Relaxed structures from a DFT study of interstitial H in amorphous In-Ga-Zn oxide (In:Ga:Zn = 1:4:1)

They can include metastable forms and reference structures, such as a clean host or a free molecule. Learned potentials proposed many of the starting structures, and made any amorphous part.

A periodic cell (Ga48HIn12O102Zn12, charge +1), relaxed in HSE06:
175
Lattice="12.8658 0 0 0 12.8658 0 0 0 12.8658" pbc="T T T"
O 4.721 6.348 0.023
O 10.282 1.559 0.124
O 12.523 3.535 0.387
Ga 9.743 6.66 0.363
O 7.402 1.8 0.479
Ga 8.791 0.544 0.608
O 1.744 6.937 0.616
In 6.607 7.106 0.593
Zn 8.021 9.99 0.613
O 4.227 0.477 0.746
Ga 7.961 3.793 0.72
Zn 4.675 4.524 0.756
O 11.515 6.954 0.808
Ga 4.224 11.315 0.76
O 9.603 4.768 0.858
O 0.12 9.285 0.9
O 2.317 11.621 1.072
Zn 12.131 5.186 1.242
Ga 5.726 1.491 1.301
Ga 11.556 2.218 1.289
In 2.025 0.856 1.424
O 6.702 5.146 1.45
O 6.501 8.994 1.424
O 12.794 0.93 1.76
O 3.09 4.511 1.888
Ga 1.979 5.924 2.112
O 9.288 9.947 2.076
O 5.335 3.017 2.24
O 9.111 6.928 2.196
O 9.228 0.296 2.418
O 8.123 3.32 2.624
Ga 12.509 9.562 2.597
O 4.494 10.747 2.559
O 6.362 0.448 2.746
O 11.755 11.294 2.651
O 10.994 3.061 2.808
O 0.392 5.366 2.792
Ga 9.912 11.497 2.75
O 2.435 2.075 3.014
In 9.473 4.941 3.005
Ga 5.75 9.401 3.021
Zn 2.585 10.905 3.019
Ga 9.587 8.428 3.062
Ga 3.774 3.357 3.24
O 2.886 7.168 3.174
Ga 12.78 12.684 3.231
Ga 6.516 4.264 3.272
O 1.26 9.653 3.447
O 1.692 12.555 3.596
O 11.273 8.741 3.712
In 8.038 1.489 3.799
O 5.7 7.711 3.815
O 4.838 4.802 3.981
Ga 4.316 6.501 4.113
Ga 5.684 12.257 4.084
O 6.549 10.617 4.218
O 7.623 5.496 4.3
Ga 11.291 2.286 4.436
Ga 1.995 8.265 4.422
Ga 2.754 0.961 4.545
O 8.364 8.611 4.46
O 11.801 0.484 4.605
O 10.636 5.493 4.553
O 9.501 11.385 4.571
O 4.161 2.177 4.742
In 12.769 5.479 4.824
O 6.856 3.032 4.867
O 0.41 7.515 4.875
O 4.011 12.312 4.933
Ga 7.283 7.194 4.971
O 9.618 1.988 5.157
O 3.315 9.303 5.234
Ga 8.124 10.291 5.179
O 6.703 0.424 5.357
O 12.428 3.34 5.382
Ga 11.986 8.82 5.528
Ga 10.976 11.932 5.591
O 3.539 6.795 5.743
O 12.274 10.671 5.718
Ga 5.645 1.977 5.754
O 1.683 4.866 5.929
O 1.859 1.518 6.141
Zn 7.605 4.356 6.069
Ga 3.504 10.95 6.112
Ga 10.131 5.604 6.339
Ga 1.078 3.207 6.401
O 6.244 7.651 6.448
H 9.72 8.079 6.406
O 8.68 6.75 6.487
Ga 4.481 8.281 6.523
O 10.351 8.816 6.571
O 1.814 11.519 6.607
O 11.819 6.05 6.809
O 8.034 10.76 6.937
Ga 9.734 2.294 7.003
O 9.326 4.1 6.98
Zn 7.734 12.718 7.011
O 0.307 8.673 7.079
O 4.82 10.09 7.063
O 10.262 12.58 7.099
Ga 2.68 5.958 7.208
O 6.508 5.105 7.449
Ga 1.893 0.296 7.513
O 5.206 2.329 7.478
Ga 0.549 10.43 7.459
O 8.24 1.56 7.716
Ga 7.347 6.846 7.835
O 11.262 1.98 7.968
Ga 12.687 7.156 7.959
O 3.494 4.502 8.051
O 3.729 7.572 8.063
Zn 9.443 9.701 8.099
O 3.512 12.64 8.247
O 0.926 3.251 8.258
Ga 5.306 4.066 8.316
In 6.362 10.406 8.396
O 6.314 12.521 8.36
Ga 11.465 12.848 8.439
O 1.364 6.347 8.527
O 7.663 8.675 8.541
O 12.005 10.918 8.545
O 0.5 0.326 8.675
Ga 5.004 0.958 8.845
O 1.932 10.076 8.946
Ga 12.097 3.205 9.027
Ga 2.506 3.499 9.24
O 11.666 7.705 9.393
Ga 3.032 8.622 9.359
Ga 7.963 1.61 9.513
O 11.172 4.699 9.516
O 7.949 6.349 9.527
Ga 3.156 11.414 9.613
O 3.48 2.036 9.666
O 6.304 2.349 9.753
O 4.343 9.977 9.868
O 9.264 2.765 10.099
O 5.23 4.764 10.075
O 9.797 9.851 10.114
O 10.904 0.074 10.202
In 8.972 4.761 10.281
In 11.977 9.724 10.253
Zn 1.666 6.15 10.502
Ga 11.525 6.227 10.486
O 6.902 10.421 10.467
O 4.978 0.021 10.579
In 8.159 8.254 10.555
O 8.078 0.207 10.683
O 12.492 2.301 10.675
O 3.149 7.386 10.74
In 0.387 0.205 10.79
O 1.93 4.193 10.845
Zn 4.929 6.473 10.83
Zn 9.544 11.666 10.939
Zn 10.541 1.772 11.105
Ga 6.573 12.137 11.111
O 2.337 12.165 11.068
Ga 6.002 3.492 11.154
O 0.667 8.772 11.314
O 9.925 6.302 11.364
O 6.087 8.009 11.352
Ga 5.307 9.695 11.477
In 3.654 1.251 11.606
O 0.074 6.093 11.58
O 12.566 11.335 11.599
O 7.531 4.252 11.827
Ga 0.776 3.225 11.87
O 1.687 1.628 12.333
O 4.871 2.864 12.439
In 1.374 10.442 12.458
O 3.672 9.671 12.62
O 5.795 11.202 12.606
O 8.445 8.012 12.655
Ga 0.163 7.65 12.786
Zn 3.313 7.734 12.757
O 8.744 11.695 12.781

A periodic cell (Ga48HIn12O102Zn12, charge +1), relaxed in r2SCAN:
175
Lattice="12.8658 0 0 0 12.8658 0 0 0 12.8658" pbc="T T T"
O 10.31 1.536 0.138
O 12.55 3.474 0.43
O 4.688 6.413 0.372
Ga 9.735 6.689 0.369
O 7.407 1.889 0.493
O 1.784 6.866 0.547
Ga 8.774 0.63 0.649
In 6.612 7.098 0.638
Zn 7.746 10.189 0.681
O 4.224 0.493 0.79
Ga 7.985 3.829 0.79
O 0.08 9.292 0.83
Ga 4.211 11.332 0.829
Zn 4.699 4.555 0.873
O 9.67 4.782 0.885
O 11.491 6.999 0.89
O 2.319 11.588 1.134
Zn 12.055 5.164 1.159
Ga 5.713 1.564 1.313
Ga 11.571 2.178 1.338
In 2.043 0.813 1.485
O 6.733 5.126 1.544
O 6.463 8.986 1.53
O 12.813 0.904 1.822
O 3.052 4.436 1.925
O 9.171 10.036 2.014
Ga 1.975 5.874 2.105
O 9.035 6.927 2.208
O 9.227 0.33 2.432
O 5.329 3.033 2.35
Ga 12.376 9.573 2.492
O 4.534 10.83 2.626
O 11.689 11.321 2.6
O 6.366 0.459 2.725
O 8.151 3.325 2.691
O 0.35 5.338 2.716
O 11.002 3.063 2.832
Ga 9.862 11.522 2.786
Ga 9.459 8.486 2.988
O 2.443 2.041 3.083
In 9.497 4.957 3.053
Ga 5.696 9.401 3.121
Zn 2.607 10.827 3.171
Ga 3.753 3.366 3.339
O 2.796 7.085 3.286
O 1.098 9.672 3.344
Ga 12.797 12.615 3.272
Ga 6.509 4.275 3.358
O 11.149 8.797 3.645
O 1.704 12.502 3.674
In 8.018 1.494 3.844
O 5.688 7.713 3.924
O 4.803 4.856 4.071
Ga 5.67 12.258 4.062
Ga 4.275 6.564 4.238
Ga 1.853 8.328 4.338
O 6.537 10.62 4.281
Ga 11.301 2.263 4.443
O 7.665 5.472 4.376
O 8.352 8.615 4.486
O 11.807 0.467 4.623
Ga 2.773 0.932 4.605
O 10.667 5.499 4.609
O 9.456 11.407 4.602
O 4.14 2.209 4.845
In 12.789 5.422 4.756
O 0.302 7.49 4.781
O 3.221 9.48 4.825
O 6.838 3.041 4.939
Ga 7.318 7.169 4.974
O 4.048 12.341 5.023
O 9.635 1.962 5.174
Ga 8.099 10.287 5.24
O 6.723 0.415 5.352
O 12.455 3.311 5.388
Ga 11.894 8.831 5.43
Ga 10.929 11.97 5.614
O 12.228 10.695 5.66
Ga 5.646 1.941 5.824
O 1.768 4.762 5.828
O 3.595 6.937 5.962
Ga 3.512 10.84 6.029
O 1.861 1.466 6.208
Zn 7.668 4.302 6.151
Ga 1.08 3.143 6.434
Ga 10.245 5.548 6.424
O 6.401 7.549 6.518
H 9.73 8.029 6.457
O 8.819 6.711 6.597
O 10.339 8.811 6.566
O 1.857 11.462 6.64
O 11.989 5.894 6.864
Ga 4.716 8.115 6.89
O 0.283 8.684 6.929
Ga 9.776 2.228 7.021
O 9.403 4.051 7.028
O 4.795 9.952 7.002
O 8.042 10.756 6.996
Zn 7.725 12.71 7.045
Ga 2.714 5.739 7.097
O 10.267 12.637 7.141
Ga 0.488 10.427 7.329
O 6.58 5.032 7.549
Ga 1.96 0.235 7.569
O 5.208 2.215 7.563
O 8.207 1.595 7.687
Ga 7.46 6.775 7.912
Ga 12.784 7.176 7.869
O 11.335 1.981 7.973
O 3.57 4.426 8.061
Zn 9.407 9.679 8.107
O 0.97 3.387 8.293
O 1.67 6.706 8.349
O 6.248 12.455 8.275
O 3.514 12.519 8.357
Ga 11.533 0.005 8.452
Ga 5.433 3.949 8.468
In 6.303 10.391 8.52
O 12.065 10.94 8.521
O 4.301 7.528 8.565
O 7.663 8.671 8.593
O 0.557 0.356 8.708
Ga 4.983 0.824 8.884
O 1.95 9.797 8.909
Ga 12.125 3.225 9.05
Ga 2.574 3.498 9.307
O 11.807 7.677 9.341
Ga 2.657 8.112 9.268
Ga 7.971 1.734 9.493
O 11.201 4.723 9.511
O 7.905 6.352 9.649
Ga 3.094 11.144 9.572
O 3.486 1.976 9.7
O 6.411 2.67 9.741
O 4.56 10.113 9.857
O 9.332 2.795 10.132
O 9.868 9.849 10.091
O 10.992 0.052 10.224
O 5.101 4.831 10.166
In 12.044 9.709 10.23
Zn 4.997 6.724 10.332
In 9.022 4.792 10.361
O 8.174 0.214 10.461
Ga 11.618 6.234 10.468
In 8.142 8.317 10.629
O 7.071 10.423 10.611
O 5.306 0.241 10.719
O 12.51 2.288 10.672
In 0.473 0.165 10.819
Zn 9.536 11.677 10.759
O 3.119 7.304 10.874
O 2 4.085 10.976
O 2.425 12.034 11.046
Zn 10.566 1.732 11.113
Ga 6 3.656 11.258
O 0.692 8.68 11.299
Ga 6.805 12.158 11.326
Zn 1.913 5.957 11.382
O 10.015 6.374 11.363
O 6.029 8.015 11.404
Ga 5.316 9.737 11.492
In 3.728 1.211 11.641
O 12.636 11.281 11.592
O 0.028 5.985 11.715
Ga 0.777 3.103 11.918
O 7.562 4.376 11.913
O 1.689 1.495 12.329
In 1.461 10.39 12.446
O 4.911 2.893 12.53
O 3.651 9.697 12.64
O 8.418 7.988 12.697
O 5.798 11.168 12.704
O 8.42 11.869 12.675
Ga 0.126 7.646 12.812
Zn 3.455 7.785 12.848

A periodic cell (Ga48HIn12O102Zn12, charge +1), relaxed in HSE06:
175
Lattice="12.8658 0 0 0 12.8658 0 0 0 12.8658" pbc="T T T"
O 10.321 1.527 0.142
O 12.56 3.465 0.413
O 4.705 6.431 0.362
Ga 9.751 6.654 0.368
O 7.405 1.916 0.529
O 1.787 6.874 0.567
In 6.619 7.107 0.631
Ga 8.774 0.663 0.666
Zn 7.657 10.313 0.747
O 4.244 0.495 0.783
Ga 7.972 3.844 0.812
O 0.056 9.299 0.817
Ga 4.197 11.319 0.818
Zn 4.707 4.575 0.886
O 9.657 4.773 0.922
O 11.505 6.978 0.886
O 2.317 11.595 1.113
Zn 12.086 5.154 1.169
Ga 5.718 1.561 1.341
Ga 11.585 2.176 1.331
In 2.054 0.804 1.466
O 6.728 5.14 1.558
O 6.487 8.98 1.55
O 12.834 0.906 1.806
O 3.061 4.442 1.936
O 9.142 10.069 2.01
Ga 1.983 5.876 2.116
O 9.057 6.942 2.211
O 9.205 0.339 2.445
O 5.338 3.037 2.36
Ga 12.361 9.586 2.479
O 4.513 10.794 2.603
O 11.682 11.336 2.591
O 8.147 3.346 2.72
O 0.369 5.324 2.733
O 6.366 0.467 2.752
O 11.011 3.041 2.825
Ga 9.86 11.539 2.789
Ga 9.438 8.514 2.972
O 2.487 2.011 3.056
In 9.479 4.986 3.061
Ga 5.688 9.403 3.123
Zn 2.599 10.822 3.167
Ga 3.763 3.362 3.336
O 2.788 7.075 3.309
O 1.091 9.66 3.308
Ga 12.8 12.626 3.255
Ga 6.506 4.289 3.368
O 11.129 8.823 3.63
O 1.699 12.499 3.669
In 8.016 1.52 3.858
O 5.67 7.731 3.946
O 4.8 4.863 4.067
Ga 5.684 12.277 4.096
Ga 4.27 6.567 4.255
Ga 1.825 8.329 4.319
O 6.534 10.635 4.27
Ga 11.299 2.26 4.437
O 7.654 5.495 4.379
O 8.338 8.63 4.478
O 11.807 0.463 4.606
Ga 2.778 0.922 4.592
O 10.67 5.468 4.606
O 9.463 11.403 4.6
In 12.786 5.421 4.76
O 0.276 7.493 4.766
O 3.183 9.475 4.828
O 4.133 2.21 4.853
O 6.832 3.057 4.954
Ga 7.307 7.187 4.975
O 4.044 12.325 5.012
O 9.64 1.946 5.177
Ga 8.095 10.301 5.233
O 6.718 0.441 5.366
O 12.461 3.302 5.377
Ga 11.877 8.832 5.421
Ga 10.94 11.968 5.601
O 12.227 10.685 5.662
Ga 5.638 1.965 5.835
O 1.759 4.756 5.836
O 3.613 6.919 5.982
Ga 3.505 10.823 6.023
O 1.86 1.453 6.191
Zn 7.664 4.33 6.157
Ga 1.08 3.13 6.421
Ga 10.246 5.543 6.416
O 6.407 7.539 6.529
H 9.727 8.023 6.452
O 8.825 6.707 6.592
O 10.328 8.805 6.56
O 1.858 11.444 6.648
O 11.984 5.902 6.848
Ga 4.726 8.103 6.904
O 0.266 8.672 6.919
Ga 9.778 2.233 7.018
O 9.406 4.047 7.007
O 4.793 9.94 6.988
O 8.027 10.758 6.987
Ga 2.712 5.726 7.098
O 10.289 12.612 7.135
Zn 7.706 12.715 7.061
Ga 0.486 10.406 7.328
Ga 1.946 0.222 7.55
O 5.22 2.222 7.579
O 6.592 5.039 7.575
O 8.23 1.584 7.705
Ga 7.481 6.774 7.917
Ga 12.777 7.171 7.865
O 11.33 1.972 7.971
O 3.576 4.431 8.076
Zn 9.382 9.668 8.099
O 0.986 3.348 8.281
O 1.667 6.701 8.333
O 6.221 12.445 8.271
O 3.488 12.53 8.366
Ga 11.534 12.859 8.447
Ga 5.443 3.955 8.484
In 6.288 10.394 8.518
O 12.091 10.928 8.537
O 4.3 7.544 8.577
O 7.637 8.679 8.6
O 0.55 0.35 8.691
Ga 4.966 0.816 8.886
O 1.96 9.776 8.892
Ga 12.146 3.194 9.047
Ga 2.577 3.485 9.299
Ga 2.645 8.095 9.26
O 11.827 7.658 9.353
Ga 7.983 1.75 9.502
O 11.249 4.698 9.501
O 7.981 6.373 9.64
Ga 3.079 11.134 9.56
O 3.508 1.984 9.713
O 6.434 2.693 9.749
O 4.566 10.144 9.849
O 9.862 9.84 10.086
O 10.984 0.046 10.209
O 9.338 2.804 10.154
O 5.124 4.847 10.171
In 12.032 9.7 10.235
Zn 4.982 6.736 10.338
O 8.166 0.212 10.437
In 9.033 4.792 10.386
Ga 11.649 6.201 10.463
In 8.112 8.333 10.631
O 7.068 10.436 10.608
O 5.306 0.257 10.727
O 12.532 2.25 10.669
Zn 9.525 11.678 10.727
In 0.482 0.14 10.793
O 3.104 7.299 10.87
O 1.991 4.069 10.961
O 2.39 11.997 11.03
Zn 10.577 1.719 11.112
Ga 6.017 3.674 11.261
O 0.679 8.697 11.305
Ga 6.804 12.168 11.319
Zn 1.925 5.938 11.392
O 10.076 6.287 11.39
O 6.021 8.038 11.396
Ga 5.304 9.749 11.48
O 12.616 11.286 11.584
In 3.765 1.261 11.656
O 0.054 5.997 11.717
Ga 0.79 3.074 11.912
O 7.572 4.378 11.926
O 1.726 1.49 12.323
In 1.435 10.4 12.439
O 4.922 2.922 12.528
O 3.644 9.703 12.623
O 8.413 7.876 12.657
O 5.793 11.162 12.706
O 8.371 11.927 12.686
Ga 0.13 7.646 12.812
Zn 3.45 7.789 12.842

A periodic cell (Ga48HIn12O102Zn12, charge +1), relaxed in r2SCAN:
175
Lattice="12.8658 0 0 0 12.8658 0 0 0 12.8658" pbc="T T T"
O 10.293 1.54 0.109
Ga 9.743 6.711 0.323
O 12.52 3.473 0.389
O 4.685 6.463 0.417
O 7.402 1.884 0.456
O 1.785 6.896 0.531
Zn 7.918 10.072 0.546
Ga 8.762 0.61 0.613
In 6.627 7.133 0.58
Ga 8.001 3.833 0.74
O 4.215 0.555 0.754
Zn 4.695 4.593 0.835
O 0.022 9.331 0.761
Ga 4.205 11.382 0.784
O 9.684 4.785 0.874
O 11.493 7.019 0.876
Zn 12.049 5.174 1.118
O 2.317 11.626 1.099
Ga 5.722 1.578 1.296
Ga 11.55 2.183 1.316
In 2.033 0.847 1.448
O 6.514 9.043 1.433
O 6.751 5.135 1.471
O 12.804 0.919 1.807
O 3.035 4.439 1.874
O 9.255 10.025 1.963
Ga 1.968 5.884 2.077
O 9.002 6.959 2.133
O 5.321 3.057 2.308
O 9.217 0.336 2.404
Ga 12.37 9.589 2.447
O 4.566 10.882 2.58
O 11.693 11.34 2.617
O 6.365 0.486 2.705
O 8.14 3.329 2.652
O 0.341 5.34 2.687
O 10.98 3.046 2.822
Ga 9.858 11.531 2.756
In 9.482 4.975 3.005
Ga 9.489 8.485 2.953
Ga 5.749 9.444 3.029
O 2.433 2.063 3.053
Zn 2.616 10.838 3.119
O 2.804 7.093 3.235
O 1.123 9.651 3.235
Ga 3.745 3.396 3.298
Ga 6.503 4.297 3.294
Ga 12.808 12.636 3.261
O 11.173 8.786 3.612
O 1.713 12.511 3.65
In 8.017 1.512 3.818
O 5.702 7.738 3.789
O 4.806 4.89 4.019
Ga 5.664 12.26 4.017
Ga 4.293 6.608 4.191
O 6.555 10.637 4.249
O 7.66 5.495 4.31
Ga 1.869 8.337 4.279
Ga 11.296 2.27 4.438
O 8.352 8.645 4.417
O 11.83 0.48 4.64
Ga 2.776 0.953 4.567
O 10.643 5.537 4.557
O 9.457 11.418 4.577
In 12.77 5.451 4.729
O 0.323 7.508 4.748
O 3.212 9.528 4.744
O 4.125 2.25 4.815
O 6.834 3.064 4.905
Ga 7.31 7.204 4.892
O 4.051 12.374 4.996
O 9.637 1.935 5.18
Ga 8.108 10.286 5.238
O 6.709 0.436 5.318
O 12.443 3.338 5.367
Ga 11.918 8.834 5.396
O 12.28 10.689 5.623
Ga 10.964 11.944 5.55
Ga 5.634 1.966 5.782
O 1.747 4.809 5.824
O 3.54 6.997 5.891
Ga 3.489 10.863 5.97
Zn 7.597 4.386 6.09
O 1.849 1.481 6.166
Ga 1.09 3.171 6.384
Ga 10.175 5.651 6.359
O 6.304 7.49 6.381
O 8.76 6.815 6.522
H 9.698 8.19 6.508
O 10.351 8.94 6.512
O 1.839 11.464 6.611
O 11.922 5.949 6.809
Ga 4.688 8.147 6.857
O 0.268 8.664 6.922
Ga 9.712 2.351 6.996
O 9.343 4.141 6.981
O 4.742 9.98 6.968
O 8.032 10.732 7.002
Zn 7.665 12.695 6.993
Ga 2.711 5.809 7.083
O 10.267 12.311 7.192
Ga 0.518 10.393 7.352
Ga 1.925 0.241 7.517
O 5.203 2.242 7.524
O 6.553 5.069 7.531
O 8.244 1.537 7.674
O 11.282 1.935 7.89
Ga 7.386 6.821 7.853
Ga 12.731 7.17 7.867
Zn 9.909 10.291 7.936
O 3.545 4.457 8.031
O 0.945 3.337 8.246
O 3.471 12.548 8.335
O 6.22 12.481 8.256
Ga 11.505 0.017 8.433
Ga 5.406 3.981 8.44
O 1.604 6.686 8.36
O 4.169 7.493 8.478
In 6.257 10.414 8.481
O 12.005 10.848 8.501
O 7.146 8.545 8.631
O 0.514 0.296 8.662
Ga 4.938 0.852 8.836
O 1.911 9.822 8.87
Ga 12.104 3.172 8.994
Ga 2.535 3.524 9.257
Ga 2.573 8.116 9.258
O 11.786 7.66 9.361
Ga 7.945 1.748 9.466
O 11.249 4.702 9.458
O 8.136 6.414 9.508
Ga 3.073 11.162 9.546
O 3.469 2.02 9.657
O 6.412 2.728 9.695
O 4.521 10.12 9.844
O 9.358 2.794 10.03
O 9.828 9.906 9.986
O 5.141 4.921 10.12
O 10.947 0.043 10.189
Zn 4.985 6.823 10.235
In 9.054 4.792 10.286
In 12.001 9.681 10.26
O 8.138 0.286 10.52
Ga 11.644 6.191 10.462
In 8.124 8.384 10.477
O 12.495 2.258 10.627
O 7.062 10.468 10.572
O 5.258 0.293 10.662
In 0.46 0.162 10.796
Zn 9.483 11.688 10.793
O 1.972 4.096 10.933
O 3.112 7.333 10.856
O 2.384 12.032 11.018
Zn 10.529 1.724 11.086
Ga 6.015 3.728 11.21
O 0.705 8.682 11.265
Ga 6.741 12.192 11.272
Zn 1.937 5.964 11.38
O 10.066 6.275 11.385
O 6.017 8.032 11.4
Ga 5.311 9.76 11.472
In 3.732 1.31 11.615
O 12.608 11.284 11.567
O 0.05 5.978 11.719
Ga 0.746 3.113 11.873
O 7.607 4.378 11.853
O 1.681 1.52 12.292
In 1.457 10.408 12.418
O 4.914 2.969 12.47
O 8.46 8.057 12.58
O 3.642 9.724 12.63
O 5.755 11.241 12.63
O 8.482 11.829 12.649
Ga 0.129 7.658 12.794
Zn 3.461 7.815 12.839

A periodic cell (Ga48HIn12O102Zn12, charge +1), relaxed in HSE06:
175
Lattice="12.8658 0 0 0 12.8658 0 0 0 12.8658" pbc="T T T"
O 10.294 1.547 0.12
Ga 9.752 6.7 0.335
O 12.527 3.465 0.373
O 4.7 6.495 0.411
O 7.406 1.88 0.495
O 1.79 6.903 0.538
Ga 8.773 0.597 0.608
In 6.63 7.153 0.57
Zn 7.977 10.062 0.55
O 4.245 0.583 0.732
Ga 7.996 3.835 0.754
O 0.036 9.341 0.776
Ga 4.216 11.391 0.758
Zn 4.707 4.626 0.852
O 9.676 4.785 0.896
O 11.5 7.022 0.871
Zn 12.08 5.18 1.099
O 2.336 11.641 1.071
Ga 5.745 1.556 1.344
Ga 11.557 2.185 1.314
In 2.045 0.84 1.424
O 6.541 9.055 1.425
O 6.754 5.153 1.473
O 12.823 0.926 1.792
O 3.045 4.451 1.883
O 9.277 10.009 1.994
Ga 1.975 5.89 2.082
O 9.03 6.963 2.147
O 5.334 3.06 2.305
O 9.192 0.335 2.417
Ga 12.37 9.609 2.454
O 4.565 10.869 2.551
O 11.691 11.352 2.626
O 8.138 3.346 2.671
O 0.351 5.344 2.687
O 6.364 0.49 2.755
O 10.979 3.021 2.824
Ga 9.852 11.539 2.75
O 2.479 2.035 3.02
In 9.476 4.987 3.007
Ga 9.508 8.479 2.979
Ga 5.762 9.458 3.011
Zn 2.623 10.839 3.103
O 2.805 7.092 3.24
O 1.127 9.655 3.229
Ga 12.811 12.653 3.247
Ga 3.758 3.39 3.287
Ga 6.507 4.308 3.293
O 11.195 8.778 3.619
O 1.711 12.511 3.639
In 8.018 1.524 3.827
O 5.698 7.759 3.789
O 4.811 4.898 4
Ga 5.674 12.263 4.061
Ga 4.3 6.615 4.184
O 6.558 10.642 4.244
O 7.654 5.51 4.31
Ga 1.86 8.339 4.263
Ga 11.282 2.26 4.442
O 8.353 8.648 4.427
O 11.829 0.474 4.631
Ga 2.777 0.947 4.551
O 10.644 5.516 4.554
O 9.467 11.406 4.574
In 12.764 5.448 4.722
O 3.199 9.517 4.746
O 4.112 2.256 4.819
O 0.334 7.499 4.764
O 6.829 3.068 4.908
Ga 7.302 7.216 4.889
O 4.04 12.36 4.989
O 9.629 1.913 5.193
Ga 8.111 10.293 5.236
O 6.694 0.451 5.348
O 12.437 3.331 5.35
Ga 11.92 8.826 5.404
Ga 10.975 11.93 5.538
O 12.28 10.673 5.635
Ga 5.622 1.986 5.782
O 1.734 4.79 5.814
O 3.566 6.973 5.893
Ga 3.475 10.848 5.965
O 1.838 1.468 6.146
Zn 7.592 4.404 6.083
Ga 1.074 3.156 6.368
Ga 10.175 5.635 6.353
O 6.316 7.493 6.384
O 8.771 6.805 6.525
H 9.701 8.178 6.509
O 10.344 8.93 6.51
O 1.829 11.439 6.614
O 11.915 5.939 6.803
Ga 4.697 8.138 6.851
O 0.244 8.648 6.932
Ga 9.694 2.338 7.008
O 9.339 4.125 6.959
O 4.742 9.973 6.952
O 8.011 10.733 6.998
Zn 7.623 12.696 7.026
Ga 2.703 5.791 7.055
O 10.282 12.278 7.181
Ga 0.511 10.368 7.366
Ga 1.888 0.223 7.491
O 5.209 2.246 7.531
O 6.557 5.076 7.534
O 8.268 1.5 7.735
O 11.265 1.929 7.894
Ga 7.405 6.814 7.855
Ga 12.722 7.151 7.869
Zn 9.917 10.283 7.936
O 3.543 4.465 8.031
O 0.935 3.316 8.228
O 1.606 6.673 8.329
O 6.201 12.468 8.315
O 3.428 12.553 8.329
Ga 11.476 0.009 8.434
Ga 5.408 3.994 8.443
O 4.174 7.522 8.478
In 6.25 10.39 8.465
O 12.011 10.827 8.522
O 0.484 0.284 8.641
O 7.134 8.526 8.643
Ga 4.883 0.851 8.816
O 1.925 9.793 8.841
Ga 12.104 3.148 8.997
Ga 2.514 3.532 9.236
Ga 2.563 8.092 9.233
O 11.808 7.639 9.377
Ga 7.941 1.758 9.514
O 11.277 4.68 9.481
O 8.186 6.42 9.502
Ga 3.059 11.145 9.528
O 3.453 2.044 9.65
O 6.424 2.767 9.701
O 4.537 10.158 9.84
O 9.817 9.886 9.994
O 9.358 2.803 10.057
O 5.165 4.964 10.1
O 10.892 0.03 10.171
Zn 4.978 6.86 10.225
In 9.069 4.795 10.306
In 11.973 9.678 10.277
Ga 11.657 6.176 10.476
In 8.126 8.382 10.471
O 7.069 10.492 10.543
O 5.172 0.329 10.639
O 8.088 0.33 10.632
O 12.507 2.213 10.621
In 0.451 0.126 10.763
O 3.092 7.332 10.842
O 1.943 4.092 10.912
Zn 9.461 11.673 10.861
O 2.307 11.952 10.986
Zn 10.529 1.706 11.094
Ga 6.037 3.789 11.195
Ga 6.637 12.208 11.16
O 0.678 8.709 11.28
Zn 1.936 5.955 11.395
O 10.089 6.24 11.408
O 6.026 8.057 11.395
Ga 5.31 9.772 11.467
In 3.768 1.45 11.632
O 12.558 11.295 11.579
O 0.057 5.994 11.737
Ga 0.748 3.082 11.862
O 7.627 4.385 11.866
O 1.721 1.521 12.281
O 4.918 3.059 12.443
In 1.429 10.43 12.407
O 8.463 8.026 12.568
O 3.661 9.737 12.617
O 5.763 11.277 12.589
O 8.634 11.783 12.711
Ga 0.135 7.674 12.803
Zn 3.454 7.829 12.824
